Relaxed structures: Fd-3m Ge(100) on P4/nmm BaHfN2(001)

1 cell of Ge(100) on 1 of BaHfN2(001), with [01-1] along [100]; the film is strained by +3.0% and +3.0% in the plane and −2.8% along its normal. The learned potential PET-MAD placed the film on the substrate, for up to three pairs of terminations. DFT then relaxed up to 6 Å on each side of the interface, with the rest of the substrate held and the rest of the film rigid, and the same atoms of each slab alone.

The strained slab of Fd-3m Ge(100) alone (Ge16H2), relaxed in r2SCAN+rVV10:
18
Lattice="4.1228 0 0 0 4.1228 0 0 0 34.56" pbc="T T F"
Ge 0.007 2.552 6.559
Ge 2.069 1.728 7.743
Ge 2.069 3.82 9.192
Ge 0.007 3.811 10.599
Ge 0.004 1.751 11.997
Ge 2.066 1.751 13.372
Ge 2.066 3.813 14.747
Ge 0.004 3.813 16.122
Ge 0.004 1.751 17.498
Ge 2.066 1.751 18.873
Ge 2.066 3.813 20.248
Ge 0.004 3.813 21.623
Ge 0.009 1.752 23.003
Ge 2.071 1.754 24.388
Ge 2.069 3.815 25.759
Ge 0.01 3.824 27.098
H 0.005 0.908 28.026
H 0.009 2.624 28.037
